Relaxed point defects in Mg4Se3S (R3m)

Each is one defect in a periodic cell, named by the atoms that it adds and removes. Nearby atoms may have rearranged, and its site needn't be the most stable one. Unless it was free, the lattice is the bulk crystal's, which may come from another functional.

Al in place of one Mg atom (AlMg27S7Se21, charge -1), relaxed in r2SCAN+rVV10:
56
Lattice="-10.3502 -3.5854 0 -8.2802 7.1708 0 -2.07 -1.1951 -13.5403" pbc="T T T"
Mg -12.386 -4.756 -13.534
Mg -10.387 -1.201 -13.524
Mg -14.477 -1.147 -13.526
Mg -16.554 2.347 -13.475
Mg -12.401 2.361 -13.475
Mg -8.311 2.427 -13.523
Mg -6.208 -1.106 -13.258
S -8.39 0.071 -12.877
S -4.03 0.081 -12.871
S -10.32 -3.59 -12.782
S -16.575 -0.024 -12.769
S -12.419 -0.007 -12.779
S -14.481 3.495 -12.766
S -10.364 3.619 -12.784
Al -6.204 -2.436 -10.763
Mg -8.04 -0.13 -10.456
Mg -4.37 -0.115 -10.446
Mg -10.433 -3.619 -10.332
Mg -12.472 -0.019 -10.305
Mg -16.469 0.092 -10.296
Mg -10.326 3.441 -10.336
Se -12.547 -2.466 -9.501
Se -10.248 1.034 -9.514
Se -14.438 1.347 -9.515
Se -8.311 4.743 -9.45
Se -8.3 -2.52 -9.415
Se -6.214 1.307 -9.369
Se -12.391 4.656 -9.413
Mg -14.475 1.149 -7.007
Mg -10.334 1.134 -6.961
Mg -8.259 -2.455 -6.857
Mg -12.453 -2.443 -6.945
Mg -12.432 4.714 -6.852
Mg -8.296 4.75 -6.888
Mg -6.206 1.191 -6.841
Se -10.359 -1.257 -6.032
Se -14.474 -1.214 -5.968
Se -6.203 -1.219 -5.957
Se -16.541 2.321 -6.004
Se -12.403 2.319 -6.006
Se -8.309 2.359 -5.977
Se -10.369 5.946 -5.965
Mg -10.366 -1.216 -3.464
Mg -16.536 2.37 -3.453
Mg -6.179 -1.192 -3.372
Mg -12.416 2.374 -3.448
Mg -8.299 2.382 -3.416
Mg -4.139 2.352 -3.398
Mg -10.38 5.984 -3.384
Se -10.327 -3.605 -2.567
Se -12.418 -0.003 -2.554
Se -8.301 -0.022 -2.559
Se -6.214 3.58 -2.553
Se -14.478 3.569 -2.521
Se -10.361 3.581 -2.515
Se -4.138 -0.001 -2.408

Al in place of one Mg atom (AlMg27S7Se21, atomic moments summing to 0.4 μB), relaxed in r2SCAN+rVV10:
56
Lattice="-10.3502 -3.5854 0 -8.2802 7.1708 0 -2.07 -1.1951 -13.5403" pbc="T T T"
Mg -10.352 -1.159 -13.538
Mg -12.429 2.365 -13.533
Al -10.35 5.982 -13.113
S -10.316 -3.575 -12.874
S -4.171 0.01 -12.879
S -10.337 3.567 -12.859
S -16.563 0.015 -12.785
S -12.432 -0.007 -12.773
S -8.294 0.001 -12.78
S -14.466 3.588 -12.773
Mg -10.445 -3.64 -10.406
Mg -4.032 -0.057 -10.414
Mg -10.344 3.687 -10.389
Mg -16.545 -0.029 -10.331
Mg -12.414 0.034 -10.317
Mg -8.284 -0.003 -10.328
Mg -14.519 3.599 -10.317
Se -8.354 -2.413 -9.473
Se -6.148 1.142 -9.509
Se -10.337 1.259 -9.473
Se -12.413 -2.355 -9.422
Se -14.503 1.208 -9.424
Se -12.435 4.773 -9.42
Se -8.248 4.768 -9.42
Mg -12.413 -2.385 -6.856
Mg -8.301 -2.402 -6.898
Mg -14.524 1.218 -6.852
Mg -10.35 1.173 -6.896
Mg -6.197 1.182 -6.939
Mg -12.391 4.795 -6.853
Mg -8.278 4.781 -6.853
Se -14.502 -1.19 -6.007
Se -6.216 -1.201 -6.021
Se -12.414 2.388 -6.011
Se -8.268 2.37 -6.02
Se -10.345 -1.209 -5.922
Se -16.589 2.413 -5.903
Se -10.322 5.994 -5.906
Mg -6.209 -1.199 -3.458
Mg -12.413 2.386 -3.458
Mg -8.28 2.377 -3.458
Mg -4.148 2.395 -3.448
Mg -10.351 -1.243 -3.333
Mg -16.598 2.419 -3.316
Mg -10.31 5.996 -3.317
Se -12.427 0.004 -2.556
Se -8.273 -0.002 -2.553
Se -4.151 0.005 -2.557
Se -14.471 3.588 -2.555
Se -6.216 3.58 -2.554
Se -10.343 3.572 -2.55
Se -10.35 -3.582 -2.164
Mg -12.437 0.033 0
Mg -4.19 -0.016 -0.002
Mg -14.441 3.586 0.001
Mg -6.177 3.564 0

Al in place of one Mg atom (AlMg63S16Se48, charge +1), relaxed in r2SCAN+rVV10:
128
Lattice="-16.5603 0 0 -8.2802 -14.3417 0 -8.2802 4.7806 13.5403" pbc="T T T"
Mg -22.78 -10.753 0.021
Mg -18.671 -10.772 0.035
Mg -14.451 -10.775 0.035
Mg -10.338 -10.757 0.02
Mg -12.405 -7.161 0.014
Mg -8.278 -7.164 0.022
Mg -4.15 -7.153 0.013
Mg -16.558 -7.118 0.033
Mg -18.631 -3.567 0.019
Mg -14.487 -3.569 0.02
Mg -10.35 -3.583 0.022
Mg -6.213 -3.579 0.021
Mg -16.561 0.005 0.025
Mg -12.432 -0.002 0.02
Mg -8.285 -0.009 0.015
Mg -4.133 -0.003 0.021
S -18.631 -13.143 0.749
S -14.497 -13.147 0.749
S -12.418 -9.555 0.748
S -20.702 -9.546 0.748
S -18.631 -5.969 0.748
S -14.482 -5.972 0.748
S -10.347 -5.972 0.75
S -6.21 -5.967 0.75
S -8.283 -2.386 0.75
S -22.771 -13.139 0.754
S -10.353 -13.143 0.754
S -8.28 -9.552 0.757
S -16.558 -2.387 0.754
S -12.416 -2.387 0.756
S -4.144 -2.388 0.756
S -16.56 -9.554 0.91
Mg -22.782 -13.139 3.196
Mg -18.665 -13.126 3.177
Mg -14.468 -13.134 3.177
Mg -10.345 -13.149 3.196
Mg -20.709 -9.574 3.176
Al -16.559 -9.554 3.194
Mg -12.414 -9.59 3.177
Mg -8.282 -9.549 3.2
Mg -10.346 -5.97 3.189
Mg -6.21 -5.964 3.188
Mg -18.601 -5.946 3.176
Mg -14.505 -5.95 3.176
Mg -16.555 -2.373 3.196
Mg -12.415 -2.384 3.199
Mg -8.284 -2.383 3.188
Mg -4.144 -2.388 3.199
Se -16.564 -11.813 4.035
Se -18.513 -8.423 4.034
Se -14.602 -8.427 4.035
Se -12.424 -11.951 4.1
Se -24.845 -11.939 4.09
Se -20.704 -11.937 4.1
Se -22.747 -8.357 4.087
Se -10.38 -8.363 4.087
Se -20.681 -4.799 4.086
Se -16.553 -4.774 4.1
Se -12.43 -4.795 4.086
Se -8.28 -4.773 4.086
Se -18.633 -1.196 4.09
Se -14.483 -1.187 4.09
Se -10.339 -1.16 4.087
Se -6.223 -1.168 4.086
Mg -24.842 -11.953 6.657
Mg -20.716 -11.955 6.67
Mg -12.407 -11.96 6.67
Mg -16.561 -11.927 6.679
Mg -22.772 -8.368 6.658
Mg -18.607 -8.377 6.679
Mg -14.51 -8.378 6.679
Mg -10.35 -8.37 6.658
Mg -20.693 -4.777 6.656
Mg -16.557 -4.763 6.67
Mg -12.423 -4.775 6.657
Mg -8.28 -4.778 6.653
Mg -18.625 -1.193 6.657
Mg -14.494 -1.19 6.657
Mg -10.356 -1.19 6.657
Mg -6.204 -1.194 6.656
Se -26.909 -10.755 7.547
Se -22.776 -10.752 7.548
Se -18.636 -10.759 7.542
Se -14.485 -10.76 7.541
Se -24.842 -7.169 7.544
Se -20.685 -7.179 7.521
Se -16.559 -7.163 7.542
Se -12.434 -7.177 7.522
Se -22.767 -3.586 7.542
Se -18.63 -3.583 7.547
Se -14.486 -3.58 7.548
Se -10.35 -3.582 7.542
Se -20.699 -0.005 7.547
Se -16.56 0.002 7.545
Se -12.422 0.001 7.546
Se -8.279 0.015 7.522
Mg -26.912 -10.758 10.113
Mg -22.773 -10.756 10.114
Mg -18.632 -10.753 10.122
Mg -14.49 -10.755 10.121
Mg -24.841 -7.174 10.111
Mg -20.702 -7.167 10.105
Mg -16.559 -7.167 10.122
Mg -12.417 -7.166 10.105
Mg -22.762 -3.58 10.108
Mg -18.623 -3.581 10.113
Mg -14.492 -3.578 10.114
Mg -10.355 -3.578 10.108
Mg -20.696 0.004 10.113
Mg -16.56 0.004 10.111
Mg -12.425 0.008 10.112
Mg -8.28 0 10.105
Se -28.979 -9.554 10.996
Se -24.844 -9.559 10.998
Se -20.704 -9.554 10.996
Se -16.56 -9.558 10.997
Se -26.9 -5.965 11.02
Se -22.781 -5.967 11.02
Se -18.634 -5.973 10.996
Se -14.484 -5.971 10.996
Se -24.838 -2.401 11.018
Se -20.697 -2.389 10.996
Se -16.559 -2.385 11.001
Se -12.42 -2.383 10.996
Se -22.772 1.193 10.996
Se -18.63 1.197 11.001
Se -14.492 1.2 11
Se -10.347 1.194 10.995

Al in place of one Mg atom (AlMg27S7Se21, atomic moments summing to 0.3 μB), relaxed in HSE06:
56
Lattice="-10.3502 -3.5854 0 -8.2802 7.1708 0 -2.07 -1.1951 -13.5403" pbc="T T T"
Mg -14.491 -1.222 -13.524
Mg -10.363 -1.227 -13.519
Mg -16.596 2.323 -13.524
Mg -12.381 2.324 -13.533
Mg -8.286 2.355 -13.522
Mg -10.336 5.949 -13.522
Mg -6.208 -1.227 -13.348
S -10.346 -3.612 -12.78
S -16.567 -0.038 -12.788
S -12.426 -0.033 -12.796
S -8.316 -0.017 -12.809
S -4.098 -0.015 -12.814
S -14.488 3.466 -12.776
S -10.347 3.557 -12.79
Al -14.484 4.009 -10.507
Mg -8.136 -0.084 -10.382
Mg -4.257 -0.081 -10.385
Mg -16.518 0.119 -10.351
Mg -12.456 0.072 -10.356
Mg -10.447 -3.576 -10.338
Mg -10.292 3.481 -10.348
Se -14.475 1.558 -9.594
Se -12.53 -2.355 -9.489
Se -10.279 1.093 -9.474
Se -8.307 -2.47 -9.411
Se -6.19 1.297 -9.442
Se -12.369 4.692 -9.418
Se -8.298 4.793 -9.445
Mg -14.487 1.259 -6.982
Mg -12.439 -2.376 -6.922
Mg -10.332 1.177 -6.91
Mg -6.201 1.219 -6.883
Mg -8.303 4.784 -6.876
Mg -8.277 -2.41 -6.828
Mg -12.41 4.758 -6.834
Se -10.356 -1.207 -6.002
Se -6.199 -1.182 -5.989
Se -14.486 -1.135 -6.03
Se -16.558 2.366 -5.997
Se -12.406 2.363 -6.002
Se -8.286 2.391 -5.995
Se -10.361 6.004 -5.98
Mg -10.353 -1.216 -3.433
Mg -6.191 -1.187 -3.407
Mg -16.55 2.362 -3.434
Mg -12.424 2.363 -3.43
Mg -8.286 2.378 -3.43
Mg -4.14 2.359 -3.44
Mg -10.37 5.988 -3.403
Se -10.357 3.58 -2.551
Se -10.335 -3.608 -2.547
Se -12.423 -0.021 -2.548
Se -8.287 -0.014 -2.547
Se -4.141 -0.006 -2.451
Se -14.487 3.578 -2.547
Se -6.207 3.563 -2.548

One interstitial Cu atom (CuMg28S7Se21), relaxed in r2SCAN+rVV10 with the lattice free:
57
Lattice="-10.3663 -3.591 -0.0001 8.2931 -7.1821 0 -6.2197 1.1971 13.5515" pbc="T T T"
Mg -4.142 -7.215 0.051
Mg 4.144 -7.208 0.051
Mg 0.003 -7.129 0.092
Mg -6.147 -3.658 0.092
Mg -2.07 -3.619 0.052
Mg 2.081 -3.614 0.051
Mg -0.067 -0.068 0.092
S 0.003 -9.604 0.699
S -6.213 -6.026 0.769
S -2.084 -6.004 0.767
S 2.086 -6.002 0.769
S 6.209 -6.009 0.769
S -4.13 -2.414 0.767
S 0.003 -2.437 0.767
Mg -4.149 -9.604 3.219
Mg -6.213 -6.017 3.22
Mg -2.074 -6.005 3.217
Mg 2.079 -6.007 3.22
Mg -8.29 -2.421 3.214
Mg -4.135 -2.421 3.217
Mg -0.001 -2.428 3.217
Se -6.217 -8.406 4.106
Se -2.065 -8.407 4.081
Se -8.292 -4.811 4.081
Se -4.146 -4.813 4.1
Se 0.002 -4.819 4.1
Se -6.22 -1.228 4.081
Se -2.067 -1.223 4.1
Mg -2.057 -8.402 6.649
Mg -8.301 -4.806 6.649
Mg -6.22 -1.239 6.649
Mg -6.217 -8.406 6.665
Mg -4.14 -4.81 6.661
Mg -0.003 -4.816 6.661
Mg -2.068 -1.23 6.661
Se -8.293 -7.203 7.538
Se -4.137 -7.211 7.538
Se -4.148 -0.033 7.537
Se 0.015 -7.209 7.556
Se -10.371 -3.608 7.556
Se -6.223 -3.63 7.556
Se -2.07 -3.619 7.56
Mg -8.355 -7.17 10.076
Mg -4.077 -7.174 10.076
Mg -0.006 -7.227 10.107
Mg -10.344 -3.618 10.107
Mg -6.228 -3.602 10.107
Mg -2.071 -3.618 10.117
Mg -4.146 -0.103 10.075
Se -6.215 -6.055 11.033
Se -10.385 -5.989 11.031
Se -2.039 -6.005 11.031
Se 2.112 -5.99 11.034
Se -4.153 -2.452 11.031
Se -12.474 -2.402 11.033
Se -8.29 -2.421 11.029
Cu -6.217 -8.407 11.901

Br in place of one Se atom (BrMg28S7Se20, charge -1), relaxed in r2SCAN+rVV10:
56
Lattice="-10.3502 -3.5854 0 -8.2802 7.1708 0 -2.07 -1.1951 -13.5403" pbc="T T T"
Mg -14.476 -1.173 -13.513
Mg -10.364 -1.216 -13.517
Mg -12.407 2.336 -13.518
Mg -20.656 2.391 -13.514
Mg -8.286 2.366 -13.52
Mg -6.178 -1.232 -13.181
S -4.027 0.054 -12.917
S -14.498 3.436 -12.924
S -10.329 -3.6 -12.779
S -16.574 -0.018 -12.783
S -12.411 -0.022 -12.782
S -8.35 0.016 -12.84
S -10.353 3.574 -12.759
Mg -4.687 -0.238 -10.557
Mg -14.538 4.137 -10.552
Mg -7.91 -0.25 -10.424
Mg -10.073 3.292 -10.358
Mg -10.571 -3.557 -10.328
Mg -12.465 -0.042 -10.322
Mg -16.44 0.21 -10.331
Se -12.751 -2.493 -9.531
Se -10.224 0.944 -9.5
Se -14.377 1.497 -9.537
Se -6.255 1.449 -9.381
Se -8.276 4.803 -9.45
Se -8.494 -2.509 -9.349
Br -12.044 4.559 -9.171
Mg -12.471 -2.399 -6.986
Mg -10.322 1.138 -6.954
Mg -14.482 1.21 -6.992
Mg -6.201 1.248 -6.872
Mg -8.289 4.773 -6.889
Mg -8.32 -2.417 -6.846
Mg -12.366 4.74 -6.604
Se -14.477 -1.161 -5.979
Se -10.4 -1.227 -5.991
Se -6.208 -1.184 -6.003
Se -16.545 2.35 -6.006
Se -12.392 2.313 -5.969
Se -8.31 2.384 -5.987
Se -10.314 6.018 -5.917
Mg -16.553 2.351 -3.461
Mg -10.379 -1.218 -3.429
Mg -6.188 -1.171 -3.394
Mg -4.136 2.344 -3.4
Mg -12.417 2.368 -3.405
Mg -8.289 2.375 -3.429
Mg -10.374 6.013 -3.335
Se -8.304 -0.019 -2.558
Se -14.505 3.577 -2.586
Se -10.34 3.583 -2.552
Se -10.311 -3.609 -2.541
Se -12.43 -0.004 -2.536
Se -6.213 3.568 -2.549
Se -4.154 0 -2.406
Mg -14.507 3.536 -0.008

Br in place of one Se atom (BrMg28S7Se20, atomic moments summing to 0.3 μB), relaxed in r2SCAN+rVV10:
56
Lattice="-10.3502 -3.5854 0 -8.2802 7.1708 0 -2.07 -1.1951 -13.5403" pbc="T T T"
Mg -16.567 2.383 -13.326
S -10.422 -3.547 -12.874
S -16.559 -0.086 -12.857
S -14.397 3.636 -12.881
S -12.428 0.004 -12.812
S -8.3 -0.006 -12.807
S -4.146 -0.01 -12.801
S -10.34 3.592 -12.804
Mg -15.069 3.245 -10.595
Mg -10.135 -3.687 -10.456
Mg -12.373 -0.087 -10.372
Mg -8.242 0.082 -10.368
Mg -16.548 0.222 -10.434
Mg -4.131 0.153 -10.394
Mg -10.306 3.539 -10.391
Se -12.308 -2.495 -9.511
Se -10.361 1.202 -9.461
Se -6.182 1.321 -9.499
Br -12.512 4.777 -9.481
Se -8.264 -2.259 -9.389
Se -14.37 1.134 -9.387
Se -8.354 4.754 -9.397
Mg -12.409 -2.384 -6.948
Mg -8.286 -2.381 -6.853
Mg -14.484 1.183 -6.851
Mg -10.347 1.191 -6.895
Mg -6.201 1.213 -6.934
Mg -8.275 4.772 -6.856
Mg -12.428 4.777 -6.771
Se -14.475 -1.215 -6.013
Se -10.366 -1.191 -6.004
Se -6.207 -1.173 -5.995
Se -16.55 2.395 -5.982
Se -12.411 2.392 -5.977
Se -8.271 2.376 -6.018
Se -10.353 5.988 -6.018
Mg -8.273 2.383 -3.461
Mg -10.354 -1.196 -3.442
Mg -6.209 -1.222 -3.405
Mg -16.532 2.408 -3.404
Mg -12.441 2.408 -3.39
Mg -4.142 2.39 -3.449
Mg -10.359 5.978 -3.441
Se -10.357 -3.589 -2.573
Se -12.419 -0.002 -2.569
Se -8.281 0.003 -2.576
Se -4.143 0.009 -2.564
Se -10.333 3.584 -2.574
Se -6.214 3.586 -2.573
Se -14.487 3.59 -2.445
Mg -12.413 -0.015 -0.011
Mg -8.303 0.01 -0.013
Mg -4.15 0.026 -0.003
Mg -0.018 0.004 -0.013
Mg -10.321 3.581 -0.01
Mg -6.206 3.562 -0.012

Br in place of one Se atom (BrMg28S7Se20, charge -3), relaxed in r2SCAN+rVV10:
56
Lattice="-10.3502 -3.5854 0 -8.2802 7.1708 0 -2.07 -1.1951 -13.5403" pbc="T T T"
Mg -10.381 -1.146 -13.5
Mg -12.386 2.411 -13.523
Mg -10.418 5.949 -13.497
S -10.452 -3.534 -12.944
S -16.523 -0.168 -12.855
S -12.449 0.023 -12.761
S -8.295 0.011 -12.75
S -4.181 -0.02 -12.774
Mg -16.503 2.371 -12.825
S -10.312 3.549 -12.776
S -14.335 3.686 -12.827
Mg -18.176 3.352 -10.479
Mg -16.552 0.473 -10.446
Mg -14.933 3.386 -10.411
Mg -12.354 -0.162 -10.31
Mg -4.171 -0.002 -10.315
Mg -8.184 0.089 -10.281
Mg -10.528 3.567 -10.334
Se -12.275 -2.585 -9.551
Se -6.15 1.44 -9.528
Se -12.644 4.727 -9.526
Se -10.352 1.181 -9.45
Se -8.488 4.682 -9.377
Se -14.289 1.102 -9.33
Se -8.303 -2.196 -9.201
Mg -12.408 -2.436 -6.996
Mg -6.185 1.269 -6.992
Mg -12.424 4.787 -6.989
Mg -10.38 1.185 -6.892
Mg -8.344 4.731 -6.879
Mg -14.431 1.142 -6.832
Mg -8.246 -2.366 -6.561
Se -6.098 -1.085 -6.072
Se -16.571 2.276 -6.119
Se -14.448 -1.24 -5.978
Se -10.443 -1.175 -5.994
Se -8.283 2.35 -5.986
Se -10.383 5.964 -5.983
Se -12.416 2.433 -5.914
Mg -6.771 -1.456 -3.576
Mg -16.583 3.005 -3.598
Mg -9.976 -1.437 -3.453
Mg -12.175 2.145 -3.379
Mg -4.171 2.372 -3.396
Mg -8.133 2.628 -3.435
Mg -10.641 6.009 -3.414
Se -12.273 -0.231 -2.579
Se -4.493 -0.052 -2.596
Se -10.312 3.617 -2.557
Se -6.091 3.911 -2.627
Se -10.613 -3.722 -2.474
Se -8.326 0.302 -2.475
Br -14.083 3.377 -2.151
Mg -6.182 3.574 -0.051
Mg -12.386 -0.061 -0.014
Mg -4.17 0.021 -0.04

Br in place of one Se atom (BrMg28S7Se20, charge -2, atomic moments summing to 0.3 μB), relaxed in r2SCAN+rVV10:
56
Lattice="-10.3502 -3.5854 0 -8.2802 7.1708 0 -2.07 -1.1951 -13.5403" pbc="T T T"
Mg -14.46 -1.243 -13.53
Mg -10.376 -1.169 -13.474
Mg -12.384 2.4 -13.495
Mg -10.406 5.951 -13.48
S -10.452 -3.545 -12.92
S -16.532 -0.14 -12.886
S -14.364 3.658 -12.869
S -12.437 0.012 -12.765
S -8.29 0.006 -12.77
S -4.171 -0.016 -12.785
Mg -16.532 2.378 -12.767
S -10.315 3.556 -12.773
Mg -18.202 3.343 -10.458
Mg -16.549 0.464 -10.446
Mg -14.913 3.372 -10.429
Mg -12.345 -0.165 -10.308
Mg -4.155 -0.001 -10.32
Mg -8.182 0.119 -10.303
Mg -10.519 3.58 -10.321
Se -12.263 -2.588 -9.547
Se -10.348 1.186 -9.459
Se -6.137 1.434 -9.537
Se -12.649 4.731 -9.539
Se -8.293 -2.184 -9.27
Se -14.288 1.097 -9.335
Se -8.471 4.673 -9.348
Mg -12.397 -2.438 -6.999
Mg -6.182 1.238 -7
Mg -12.408 4.78 -7.006
Mg -10.363 1.185 -6.909
Mg -8.316 4.731 -6.856
Mg -14.427 1.136 -6.845
Mg -8.259 -2.357 -6.718
Se -6.124 -1.136 -6.054
Se -16.543 2.328 -6.076
Se -14.449 -1.252 -5.991
Se -10.411 -1.187 -5.994
Se -8.265 2.337 -5.985
Se -10.37 5.961 -5.985
Se -12.404 2.428 -5.948
Mg -6.523 -1.32 -3.535
Mg -16.596 2.727 -3.542
Mg -10.157 -1.323 -3.447
Mg -12.215 2.221 -3.424
Mg -4.168 2.366 -3.427
Mg -8.184 2.512 -3.439
Mg -10.527 5.993 -3.426
Se -12.338 -0.142 -2.573
Se -4.376 -0.051 -2.587
Se -6.142 3.806 -2.617
Se -10.508 -3.659 -2.493
Se -8.305 0.163 -2.485
Se -10.311 3.601 -2.539
Br -14.253 3.459 -2.325
Mg -4.157 0.016 -0.009
Mg -6.189 3.569 -0.022

Br in place of one Se atom (BrMg64S16Se47, charge +1), relaxed in r2SCAN+rVV10:
128
Lattice="-16.5603 0 0 -8.2802 -14.3417 0 -8.2802 4.7806 13.5403" pbc="T T T"
Mg -18.631 -10.757 0.031
Mg -14.491 -10.757 0.031
Mg -22.774 -10.738 0.046
Mg -10.349 -10.738 0.046
Mg -20.706 -7.17 0.031
Mg -16.561 -7.172 0.03
Mg -12.416 -7.169 0.031
Mg -8.281 -7.166 0.029
Mg -18.648 -3.594 0.046
Mg -14.472 -3.594 0.046
Mg -10.345 -3.59 0.029
Mg -6.216 -3.59 0.028
Mg -12.405 -0.013 0.046
Mg -8.28 -0.007 0.031
Mg -4.156 -0.014 0.045
Mg -16.561 -0.001 0.223
S -22.771 -13.148 0.749
S -10.351 -13.149 0.747
S -16.56 -2.391 0.748
S -18.631 -13.15 0.753
S -14.49 -13.15 0.753
S -20.704 -9.562 0.753
S -16.561 -9.562 0.75
S -12.419 -9.562 0.753
S -8.281 -9.559 0.759
S -18.633 -5.976 0.753
S -14.489 -5.975 0.753
S -10.349 -5.976 0.754
S -6.212 -5.976 0.754
S -12.417 -2.393 0.759
S -8.281 -2.394 0.754
S -4.143 -2.394 0.759
Mg -18.63 -13.153 3.197
Mg -14.491 -13.154 3.197
Mg -22.766 -13.145 3.218
Mg -10.356 -13.145 3.216
Mg -20.707 -9.559 3.197
Mg -16.561 -9.562 3.191
Mg -12.417 -9.559 3.197
Mg -8.282 -9.56 3.207
Mg -18.636 -5.974 3.197
Mg -14.486 -5.974 3.197
Mg -10.349 -5.976 3.199
Mg -6.213 -5.976 3.199
Mg -16.561 -2.397 3.217
Mg -12.418 -2.393 3.208
Mg -8.281 -2.394 3.198
Mg -4.143 -2.394 3.207
Se -24.842 -11.956 4.092
Se -20.698 -11.952 4.09
Se -16.561 -11.953 4.082
Se -12.423 -11.951 4.089
Se -22.772 -8.368 4.092
Se -18.632 -8.367 4.082
Se -14.491 -8.367 4.082
Se -10.351 -8.368 4.092
Se -20.701 -4.783 4.091
Se -16.561 -4.785 4.09
Se -12.421 -4.782 4.092
Se -8.281 -4.782 4.09
Se -18.629 -1.196 4.093
Se -14.492 -1.196 4.093
Se -10.35 -1.197 4.092
Se -6.21 -1.197 4.091
Mg -20.714 -11.96 6.649
Mg -16.56 -11.978 6.634
Mg -12.408 -11.959 6.649
Mg -18.655 -8.354 6.633
Mg -14.47 -8.352 6.634
Mg -16.562 -4.766 6.65
Mg -24.841 -11.956 6.663
Mg -22.778 -8.37 6.654
Mg -10.345 -8.37 6.654
Mg -20.702 -4.774 6.654
Mg -12.42 -4.774 6.654
Mg -8.281 -4.781 6.654
Mg -18.628 -1.194 6.663
Mg -14.494 -1.194 6.664
Mg -10.357 -1.2 6.654
Mg -6.204 -1.2 6.653
Se -18.618 -10.75 7.526
Se -14.504 -10.748 7.526
Se -24.841 -7.173 7.545
Se -20.707 -7.169 7.541
Se -16.563 -7.187 7.527
Se -12.417 -7.169 7.541
Se -22.77 -3.586 7.545
Se -10.352 -3.586 7.545
Se -8.28 -0.007 7.54
Se -26.913 -10.759 7.552
Se -22.768 -10.759 7.552
Se -18.629 -3.587 7.552
Se -14.494 -3.588 7.552
Se -20.701 0.002 7.552
Se -16.561 -0.001 7.551
Se -12.421 0.001 7.552
Mg -16.564 -6.993 10.038
Mg -22.609 3.491 10.036
Mg -10.512 3.489 10.036
Mg -26.896 -10.761 10.114
Mg -22.784 -10.761 10.114
Mg -24.842 -7.171 10.107
Mg -20.724 -7.16 10.094
Mg -12.399 -7.16 10.094
Mg -22.773 -3.588 10.107
Mg -18.636 -3.575 10.114
Mg -14.488 -3.578 10.115
Mg -10.35 -3.589 10.107
Mg -20.693 -0.012 10.114
Mg -16.561 -0.003 10.114
Mg -12.429 -0.014 10.115
Mg -8.28 -0.029 10.093
Se -24.84 -9.56 11.004
Br -16.563 -9.563 10.991
Se -28.983 -9.548 11.013
Se -20.696 -9.548 11.012
Se -26.909 -5.977 11.004
Se -22.775 -5.976 11.004
Se -18.644 -5.989 11.013
Se -14.482 -5.993 11.012
Se -24.842 -2.397 11.004
Se -20.705 -2.394 11.004
Se -16.561 -2.397 11.001
Se -12.419 -2.397 11.004
Se -22.788 1.189 11.012
Se -18.634 1.194 11.002
Se -14.487 1.194 11.002
Se -10.334 1.186 11.013

Br in place of one Se atom (BrMg28S7Se20, charge -3), relaxed in HSE06:
56
Lattice="-10.3502 -3.5854 0 -8.2802 7.1708 0 -2.07 -1.1951 -13.5403" pbc="T T T"
Mg -2.144 -1.218 -13.495
Mg -10.38 -1.144 -13.495
Mg -12.383 2.414 -13.52
S -10.459 -3.532 -12.939
S -16.525 -0.178 -12.85
S -12.453 0.024 -12.755
S -4.184 -0.016 -12.756
Mg -16.502 2.37 -12.809
S -10.303 3.549 -12.775
S -14.331 3.694 -12.823
S -8.286 0.008 -12.748
Mg -18.164 3.349 -10.483
Mg -16.549 0.482 -10.448
Mg -14.943 3.384 -10.413
Mg -12.351 -0.17 -10.306
Mg -4.169 -0.002 -10.298
Mg -8.18 0.087 -10.278
Mg -10.534 3.572 -10.333
Se -12.265 -2.594 -9.557
Se -10.35 1.183 -9.453
Se -6.151 1.447 -9.541
Se -12.653 4.724 -9.531
Se -8.488 4.684 -9.381
Se -14.286 1.106 -9.331
Se -8.304 -2.197 -9.199
Mg -12.417 -2.433 -7.007
Mg -6.18 1.268 -7.005
Mg -12.424 4.789 -6.998
Mg -10.379 1.187 -6.893
Mg -8.348 4.73 -6.881
Mg -14.431 1.135 -6.829
Mg -8.245 -2.362 -6.565
Se -6.093 -1.08 -6.066
Se -16.573 2.277 -6.116
Se -14.453 -1.248 -5.962
Se -10.447 -1.178 -5.993
Se -8.277 2.347 -5.983
Se -10.388 5.971 -5.979
Se -12.414 2.436 -5.915
Mg -6.783 -1.471 -3.578
Mg -16.579 3.024 -3.598
Mg -9.967 -1.443 -3.451
Mg -12.176 2.142 -3.375
Mg -4.178 2.372 -3.38
Mg -8.125 2.63 -3.429
Mg -10.656 6.012 -3.408
Se -12.27 -0.238 -2.591
Se -4.519 -0.053 -2.61
Se -10.308 3.62 -2.559
Se -6.091 3.927 -2.637
Se -10.615 -3.731 -2.477
Se -8.316 0.3 -2.475
Br -14.075 3.371 -2.142
Mg -4.163 0.025 -0.057
Mg -6.18 3.566 -0.067
Mg -12.387 -0.064 -0.023
